Relaxed structures: I4/mcm Fe2B(001) on I-42m Cu2ZnGeS4(001)

1 cell of Fe2B(001) on 1 of Cu2ZnGeS4(001), with [100] along [100]; the film is strained by +3.6% and +3.6% in the plane and −3.9% along its normal. The learned potential PET-MAD placed the film on the substrate, for up to three pairs of terminations. DFT then relaxed up to 6 Å on each side of the interface, with the rest of the substrate held and the rest of the film rigid, and the same atoms of each slab alone.

The interface (12 B, 10 Cu, 24 Fe, 5 Ge, 20 S and 5 Zn atoms), relaxed in r2SCAN+rVV10:
76
Lattice="5.2623 0 0 0 5.2623 0 0 0 50.4" pbc="T T F"
Cu 2.623 0.004 6.758
S 1.218 1.538 7.016
S 4.032 3.737 7.015
Zn 5.259 0.003 8.348
Ge 2.628 2.635 8.393
S 3.899 1.348 9.746
S 1.359 3.926 9.746
Cu 2.632 0.003 11.049
Cu 0.004 2.632 11.023
S 1.276 1.276 12.343
S 3.986 3.986 12.343
Ge 0 0 13.688
Zn 2.631 2.631 13.688
S 3.986 1.276 15.034
S 1.276 3.986 15.034
Cu 2.631 0 16.333
Cu 0 2.631 16.333
S 1.355 1.355 17.633
S 3.907 3.907 17.633
Zn 0 0 18.978
Ge 2.631 2.631 18.978
S 3.907 1.355 20.324
S 1.355 3.907 20.324
Cu 2.631 0 21.623
Cu 0 2.631 21.623
S 1.276 1.276 22.923
S 3.986 3.986 22.923
Ge 0 0 24.268
Zn 2.631 2.631 24.268
S 3.986 1.276 25.614
S 1.276 3.986 25.614
Cu 2.706 5.226 26.908
Cu 5.26 2.644 26.997
S 1.422 1.302 28.195
S 3.562 3.585 28.198
Zn 5.121 5.069 28.569
Ge 1.99 1.548 30.487
Cu 3.205 3.717 30.477
S 4.215 0.635 30.746
S 0.444 3.372 30.757
Fe 4.41 2.245 32.413
Fe 0.143 4.859 32.444
Fe 2.632 0.36 32.515
Fe 1.879 3.039 32.532
B 0.961 1.285 33.586
B 3.574 3.906 33.587
Fe 4.458 0.402 34.507
Fe 0.072 3.039 34.503
Fe 2.708 2.154 34.55
Fe 1.837 4.785 34.564
B 0.944 1.287 35.539
B 3.591 3.915 35.548
Fe 2.707 0.41 36.586
Fe 4.463 2.162 36.568
Fe 1.827 3.037 36.58
Fe 0.072 4.794 36.57
B 0.95 1.28 37.606
B 3.581 3.911 37.606
Fe 4.46 0.401 38.62
Fe 2.702 2.158 38.62
Fe 0.071 3.032 38.62
Fe 1.829 4.79 38.62
B 0.95 1.28 39.636
B 3.581 3.911 39.636
Fe 2.702 0.401 40.65
Fe 4.46 2.158 40.65
Fe 1.829 3.032 40.65
Fe 0.071 4.79 40.65
B 0.95 1.28 41.665
B 3.581 3.911 41.665
Fe 4.46 0.401 42.68
Fe 2.702 2.158 42.68
Fe 0.071 3.032 42.68
Fe 1.829 4.79 42.68
B 0.95 1.28 43.695
B 3.581 3.911 43.695

The strained slab of I4/mcm Fe2B(001) alone (12 B and 24 Fe atoms), relaxed in r2SCAN+rVV10:
36
Lattice="5.2623 0 0 0 5.2623 0 0 0 25.6" pbc="T T F"
Fe 2.673 0.353 7.175
Fe 4.465 2.145 7.175
Fe 1.834 2.984 7.175
Fe 0.042 4.776 7.175
B 0.938 1.249 8.2
B 3.569 3.88 8.2
Fe 4.451 0.367 9.212
Fe 2.688 2.131 9.212
Fe 0.056 2.998 9.212
Fe 1.82 4.762 9.212
B 0.938 1.249 10.223
B 3.569 3.88 10.223
Fe 2.69 0.37 11.265
Fe 4.448 2.128 11.265
Fe 1.817 3.001 11.265
Fe 0.059 4.759 11.265
B 0.938 1.249 12.293
B 3.569 3.88 12.293
Fe 4.448 0.37 13.307
Fe 2.69 2.128 13.307
Fe 0.059 3.001 13.307
Fe 1.817 4.759 13.307
B 0.938 1.249 14.322
B 3.569 3.88 14.322
Fe 2.69 0.37 15.337
Fe 4.448 2.128 15.337
Fe 1.817 3.001 15.337
Fe 0.059 4.759 15.337
B 0.938 1.249 16.352
B 3.569 3.88 16.352
Fe 4.448 0.37 17.367
Fe 2.69 2.128 17.367
Fe 0.059 3.001 17.367
Fe 1.817 4.759 17.367
B 0.938 1.249 18.382
B 3.569 3.88 18.382

The interface (12 B, 10 Cu, 24 Fe, 5 Ge, 20 S and 5 Zn atoms), relaxed in r2SCAN+rVV10:
76
Lattice="5.2623 0 0 0 5.2623 0 0 0 51.2" pbc="T T F"
Cu 2.623 0.004 6.612
S 1.218 1.538 6.87
S 4.032 3.737 6.87
Zn 5.259 0.003 8.203
Ge 2.628 2.635 8.247
S 3.899 1.348 9.6
S 1.359 3.926 9.6
Cu 2.632 0.003 10.904
Cu 0.004 2.632 10.877
S 1.276 1.276 12.197
S 3.986 3.986 12.197
Ge 0 0 13.543
Zn 2.631 2.631 13.543
S 3.986 1.276 14.888
S 1.276 3.986 14.888
Cu 2.631 0 16.188
Cu 0 2.631 16.188
S 1.355 1.355 17.487
S 3.907 3.907 17.487
Zn 0 0 18.833
Ge 2.631 2.631 18.833
S 3.907 1.355 20.178
S 1.355 3.907 20.178
Cu 2.631 0 21.478
Cu 0 2.631 21.478
S 1.276 1.276 22.778
S 3.986 3.986 22.778
Ge 0 0 24.123
Zn 2.631 2.631 24.123
S 3.986 1.276 25.469
S 1.276 3.986 25.469
Cu 2.616 0.038 26.786
Cu 0.002 2.61 26.773
S 3.921 3.921 28.047
S 1.34 1.356 28.123
Zn 0.45 4.77 29.243
Ge 2.551 2.776 29.495
Cu 1.541 3.946 31.282
S 2.8 0.622 31.549
S 4.755 3.04 31.55
B 2.299 2.12 32.615
Fe 3.355 3.886 33.244
Fe 4.206 1.256 33.333
Fe 0.668 3.07 33.425
Fe 1.483 0.362 33.47
B 2.405 2.163 34.427
B 5.034 4.803 34.483
Fe 3.291 0.413 35.415
Fe 4.151 3.046 35.408
Fe 0.659 1.293 35.455
Fe 1.548 3.914 35.458
B 5.046 4.788 36.45
B 2.419 2.155 36.456
Fe 1.54 0.403 37.481
Fe 4.164 1.276 37.476
Fe 0.661 3.029 37.483
Fe 3.297 3.905 37.473
B 2.415 2.157 38.509
B 5.046 4.788 38.509
Fe 3.294 0.405 39.524
Fe 0.663 1.278 39.524
Fe 4.168 3.036 39.524
Fe 1.536 3.91 39.524
B 2.415 2.157 40.539
B 5.046 4.788 40.539
Fe 1.536 0.405 41.554
Fe 4.168 1.278 41.554
Fe 0.663 3.036 41.554
Fe 3.294 3.91 41.554
B 2.415 2.157 42.569
B 5.046 4.788 42.569
Fe 3.294 0.405 43.584
Fe 0.663 1.278 43.584
Fe 4.168 3.036 43.584
Fe 1.536 3.91 43.584
B 5.046 4.788 44.599

The strained slab of I4/mcm Fe2B(001) alone (12 B and 24 Fe atoms), relaxed in r2SCAN+rVV10:
36
Lattice="5.2623 0 0 0 5.2623 0 0 0 25.6" pbc="T T F"
B 2.422 2.159 6.99
Fe 1.544 0.438 7.67
Fe 4.143 1.281 7.67
Fe 0.701 3.036 7.67
Fe 3.299 3.88 7.67
B 5.053 4.79 8.682
B 2.422 2.159 8.797
Fe 3.309 0.398 9.718
Fe 0.661 1.271 9.718
Fe 4.183 3.047 9.718
Fe 1.534 3.92 9.718
B 2.422 2.159 10.743
B 5.053 4.79 10.73
Fe 1.547 0.406 11.77
Fe 4.175 1.284 11.77
Fe 0.669 3.034 11.77
Fe 3.297 3.912 11.77
B 2.422 2.159 12.8
B 5.053 4.79 12.8
Fe 3.301 0.407 13.815
Fe 0.67 1.28 13.815
Fe 4.174 3.038 13.815
Fe 1.543 3.911 13.815
B 2.422 2.159 14.83
B 5.053 4.79 14.83
Fe 1.543 0.407 15.845
Fe 4.174 1.28 15.845
Fe 0.67 3.038 15.845
Fe 3.301 3.911 15.845
B 2.422 2.159 16.86
B 5.053 4.79 16.86
Fe 3.301 0.407 17.875
Fe 0.67 1.28 17.875
Fe 4.174 3.038 17.875
Fe 1.543 3.911 17.875
B 5.053 4.79 18.89
